Relaxed crystal structures

PrNiBi2 (P4/nmm), relaxed in r2SCAN:
{"group": "P4/nmm", "origin": 2, "cell": {"a": 4.565, "c": 9.863}, "sites": [["Pr", "2c", 0.25, 0.25, 0.2318], ["Ni", "2a", 0.75, 0.25, 0], ["Bi", "2b", 0.75, 0.25, 0.5], ["Bi", "2c", 0.25, 0.25, 0.866]]}

Y2NiSi (P21/m), relaxed in r2SCAN:
{"group": "P2_1/m", "cell": {"a": 5.783, "b": 4.087, "c": 7.733, "beta": 110.2}, "sites": [["Y", "2e", 0.2228, 0.25, 0.4138], ["Y", "2e", 0.2243, 0.25, 0.9452], ["Ni", "2e", 0.6052, 0.25, 0.7772], ["Si", "2e", 0.6532, 0.25, 0.2891]]}

NiAuBi2 (P-3m1), relaxed in r2SCAN:
{"group": "P-3m1", "cell": {"a": 4.36, "c": 5.457}, "sites": [["Ni", "1a", 0, 0, 0], ["Au", "1b", 0, 0, 0.5], ["Bi", "2d", "1/3", "2/3", 0.2098]]}
